Relaxed structures from a DFT study of interstitial O at the asymmetric 104° grain boundary (2 -3 5)/(-1 0 -1) in MnP-type NiSi

They can include metastable forms and reference structures, such as a clean host or a free molecule. Learned potentials proposed many of the starting structures, and made any amorphous part.

The boundary with its guests taken out again (160 Ni and 160 Si atoms), relaxed in r2SCAN:
320
Lattice="8.2657 0 0.0086 -1.4951 15.2944 0.0039 -1.4949 7.4234 30.5231" pbc="T T T"
Si 2.784 13.958 0.043
Si 3.819 9.485 0.316
Ni 2.88 11.595 0.393
Ni 6.955 11.557 0.356
Si -0.267 15.288 0.494
Ni 0.714 13.202 0.641
Ni 4.889 13.264 0.675
Si 1.869 3.713 0.822
Si 0.898 8.215 0.811
Ni 0.934 5.83 0.892
Ni 5.027 5.78 0.857
Si 0.819 10.837 0.906
Ni 7.11 7.426 1.256
Ni 3.014 7.48 1.267
Si 7.316 2.39 1.361
Si 7.134 5.034 1.376
Si 6.226 9.555 1.393
Ni 1.781 15.263 1.703
Ni 5.969 15.33 1.75
Ni 5.259 1.636 1.91
Ni 1.183 1.711 1.923
Si 4.28 3.729 1.868
Si -1.315 13.246 1.878
Si 5.095 7.44 2.441
Si 4.119 11.941 2.409
Si 3.899 14.583 2.367
Ni 0.018 9.508 2.603
Ni 4.207 9.559 2.609
Si 2.144 6.171 2.928
Ni 2.06 11.17 2.935
Ni 6.234 11.221 2.944
Si 1.124 13.293 2.928
Si 3.198 1.673 3.127
Ni 6.324 3.7 3.063
Ni 2.242 3.79 3.077
Si 2.163 8.814 3.124
Ni 0.084 5.384 3.38
Ni 4.277 5.428 3.365
Si 0.195 3.009 3.637
Si -0.772 7.52 3.566
Si -1.014 15.656 3.705
Si 0.03 11.191 4.133
Ni 3.162 13.248 4.146
Ni -0.901 13.304 4.145
Si 5.653 1.668 4.172
Ni 5.16 14.889 4.327
Ni 1.055 14.954 4.475
Si 6.294 5.37 4.557
Ni 1.301 7.48 4.72
Ni 5.488 7.544 4.708
Si 5.433 9.928 4.685
Si 5.298 12.551 4.706
Si 3.458 4.081 5.069
Si 3.407 6.74 5.117
Ni -0.734 9.158 5.208
Ni 3.595 1.747 5.321
Ni 7.724 1.665 5.312
Ni 3.391 9.101 5.258
Si 2.417 11.244 5.266
Ni 1.385 3.338 5.676
Ni 5.555 3.327 5.689
Si 0.346 5.394 5.676
Si 3.135 14.953 5.682
Si 0.072 16.384 6.128
Si 0.417 13.592 6.232
Ni 4.475 11.201 6.391
Ni 0.336 11.274 6.394
Si 1.381 9.178 6.452
Ni 6.568 12.875 6.629
Si 5.716 15.11 6.571
Ni 2.435 5.403 6.69
Ni 6.545 5.431 6.783
Si 7.562 3.262 6.881
Si 6.759 7.775 6.863
Ni 2.53 12.908 6.896
Ni 4.622 7.075 7.021
Ni 0.676 7.119 7.096
Si 6.545 10.426 7.062
Si 4.565 1.888 7.328
Si 4.464 4.51 7.387
Si 4.089 9.283 7.751
Ni 3.779 15.072 7.859
Si 4.68 12.85 7.989
Si 1.803 3.648 8.074
Si 2.852 6.87 8.321
Si -0.169 15.413 8.267
Si 1.228 11.062 8.458
Ni 6.1 14.41 8.699
Ni 6.138 8.835 8.836
Ni 2.049 8.951 8.828
Ni 3.386 11.273 8.812
Ni -0.861 11.728 8.795
Si 1.835 14.25 8.767
Si 7.163 4.952 8.912
Ni -0.199 2.935 9.037
Ni 3.742 3.008 9.038
Si -0.024 7.929 9.014
Si 4.949 16.687 9.014
Ni 1.015 5.701 9.106
Ni 5.097 5.769 9.131
Ni 1.348 12.569 10.234
Ni 2.997 15.952 10.158
Ni 0.156 9.802 10.309
Ni 5.427 12.607 10.259
Si -0.687 13.57 10.307
Ni -1.212 15.978 10.274
Si 0.911 16.85 10.349
Ni 5.882 3.623 10.4
Ni 4.226 9.575 10.367
Ni 1.707 3.728 10.476
Ni 7.163 6.653 10.492
Ni 2.986 6.754 10.533
Si 6.298 10.543 10.459
Si 5.12 7.539 10.617
Si 3.815 4.614 10.659
Si 4.96 14.888 10.832
Si 3.416 11.763 11.024
Si 2.151 8.856 11.145
Si -0.381 2.746 11.263
Si 0.933 5.816 11.309
Si 2.42 14.157 11.57
Si 3.869 17.245 11.808
Si 1.091 11.097 11.945
Si 6.762 4.994 11.98
Si -0.175 8.125 11.953
Si -0.345 15.433 12.337
Si 6.46 12.336 12.37
Si 2.592 3.197 12.528
Si 5.185 9.299 12.505
Ni 0.319 13.27 12.508
Ni 4.41 13.298 12.527
Ni 1.787 16.279 12.515
Si 3.933 6.302 12.63
Ni 5.842 16.265 12.627
Ni 4.698 4.113 12.736
Ni -0.975 10.194 12.66
Ni 3.131 10.199 12.734
Ni 0.538 4.145 12.816
Ni 6.051 7.181 12.769
Ni 1.859 7.257 12.813
Ni -1.658 14.119 13.941
Ni 2.426 14.159 13.937
Ni -0.271 17.193 13.988
Ni 2.637 5.045 14.142
Ni 5.292 11.075 14.069
Ni 3.811 17.22 14.06
Ni 6.711 5.035 14.211
Ni -0.189 8.109 14.23
Ni 4 8.089 14.178
Ni 1.112 11.1 14.176
Si 3.234 12.018 14.196
Si 4.544 15.037 14.156
Si 5.929 18.113 14.213
Si 0.57 5.944 14.357
Si 1.945 8.976 14.424
Si 0.369 13.25 14.775
Si 1.739 16.29 14.787
Si -0.95 10.216 14.942
Si 4.647 4.111 14.977
Si 6.023 7.188 15.022
Si -0.715 15.54 15.5
Si 0.66 18.617 15.545
Si 6.258 12.513 15.58
Si 3.569 6.439 15.735
Si 4.939 9.479 15.747
Si 3.363 13.752 16.098
Si 4.737 16.784 16.165
Si -0.621 4.616 16.309
Si 2.073 10.711 16.326
Ni 4.195 11.629 16.346
Ni 1.307 14.639 16.344
Ni 5.496 14.62 16.292
Ni -1.403 17.694 16.311
Si 0.764 7.692 16.366
Ni 2.67 17.684 16.38
Ni 1.497 5.509 16.463
Ni 5.579 5.535 16.534
Ni 0.015 11.654 16.453
Ni 2.881 8.569 16.585
Ni 6.966 8.61 16.581
Ni 3.448 15.471 17.709
Ni 4.769 18.583 17.706
Ni 2.177 12.529 17.788
Ni -0.743 15.547 17.753
Ni 0.61 18.615 17.786
Ni -0.534 6.464 17.895
Ni 6.282 12.534 17.862
Si 1.374 16.426 17.892
Ni 3.521 6.449 18.008
Ni 0.897 9.43 17.996
Ni 4.988 9.459 18.014
Si 0.122 13.43 18.017
Si 2.716 19.532 17.994
Si 5.652 7.296 18.185
Si -1.152 10.393 18.152
Si -1.455 17.734 18.542
Si 4.216 11.632 18.577
Si 5.483 14.604 18.569
Si 1.439 5.484 18.714
Si 2.888 8.572 18.952
Si 4.375 16.913 19.213
Si 7.184 4.688 19.255
Si 3.157 13.873 19.377
Si 1.891 10.966 19.498
Si 0.347 7.841 19.69
Si 0.187 15.19 19.905
Si 1.492 18.115 19.863
Ni 2.321 15.975 19.989
Ni -1.855 16.076 20.03
Ni 3.6 19 20.046
Si -0.99 12.186 20.063
Ni -0.574 19.106 20.122
Si 4.397 5.878 20.174
Ni 6.519 6.751 20.248
Si 5.995 9.159 20.215
Ni 5.151 12.927 20.213
Ni 1.081 13.154 20.155
Ni -0.119 10.121 20.263
Ni 3.959 10.16 20.288
Ni 2.311 6.776 20.364
Ni 0.21 16.96 21.391
Ni 4.293 17.027 21.416
Si 0.358 6.042 21.508
Si 5.331 14.8 21.508
Ni 1.566 19.72 21.484
Ni 5.506 19.793 21.485
Si -1.855 17.776 21.61
Ni 6.169 11.001 21.727
Ni 1.921 11.455 21.71
Ni 3.258 13.778 21.694
Ni -0.83 13.893 21.686
Ni -0.793 8.319 21.824
Si 3.473 8.478 21.755
Si 4.08 11.666 22.064
Si 2.455 15.859 22.201
Si 5.477 7.315 22.255
Si 3.504 19.081 22.448
Si 0.627 9.879 22.533
Ni 1.528 7.657 22.663
Si 1.219 13.446 22.771
Si 0.843 18.219 23.135
Si 0.742 20.84 23.194
Ni 4.632 15.609 23.426
Si -1.238 12.303 23.46
Ni 0.685 15.654 23.501
Ni 2.777 9.821 23.626
Si -2.254 19.466 23.641
Si -1.451 14.954 23.659
Ni -1.238 17.297 23.739
Ni 2.872 17.326 23.832
Ni -1.26 9.854 23.893
Si -0.409 7.619 23.951
Ni 0.832 11.527 24.131
Ni 4.971 11.454 24.128
Si 3.926 13.551 24.07
Si 4.891 9.136 24.29
Si 5.236 6.345 24.394
Si 2.173 7.776 24.84
Si 4.961 17.335 24.846
Ni -0.247 19.402 24.833
Ni 3.923 19.39 24.846
Ni 1.712 20.981 25.201
Ni -2.417 21.064 25.21
Si 2.89 11.484 25.256
Ni 1.917 13.627 25.264
Ni 6.042 13.571 25.314
Si 1.901 15.989 25.405
Si 1.85 18.648 25.453
Si 0.009 10.178 25.816
Si -0.126 12.8 25.837
Ni -0.18 15.185 25.814
Ni 4.007 15.249 25.802
Ni 4.253 7.774 26.047
Si -0.987 17.359 25.965
Ni 0.148 7.84 26.195
Si -0.345 21.061 26.35
Ni 6.208 9.424 26.377
Ni 2.145 9.481 26.376
Si 5.277 11.538 26.389
Si 6.322 7.073 26.817
Si 5.112 19.719 26.885
Si 6.08 15.209 26.956
Ni 5.224 17.344 27.142
Ni 1.03 17.301 27.157
Si 3.145 13.915 27.398
Ni 3.066 18.938 27.445
Si 2.109 21.056 27.395
Ni -1.017 19.029 27.459
Si 4.183 9.436 27.594
Ni -0.927 11.508 27.578
Ni 3.248 11.559 27.587
Si 3.163 16.557 27.594
Ni 1.101 13.169 27.913
Ni 5.29 13.22 27.919
Si 1.189 10.787 28.113
Si 0.213 15.289 28.081
Si 1.409 8.145 28.155
Si -1.643 9.482 28.636
Ni 4.124 21.017 28.599
Ni 0.049 21.093 28.612
Si 1.028 18.999 28.654
Ni -0.662 7.398 28.772
Ni 3.527 7.465 28.819
Si -0.918 13.174 29.129
Si -1.826 17.695 29.146
Si -2.008 20.339 29.161
Ni 2.293 15.249 29.255
Ni -1.803 15.303 29.266
Si 4.488 11.892 29.616
Ni 4.374 16.899 29.63
Si 4.41 14.514 29.711
Ni 0.28 16.949 29.665
Si 3.439 19.016 29.7
Ni 0.419 9.464 29.847
Ni 4.594 9.527 29.881
Si 5.574 7.441 30.028
Ni 2.428 11.134 30.129
Ni -1.648 11.172 30.166
Si 1.488 13.244 30.206
Si 2.523 8.77 30.479
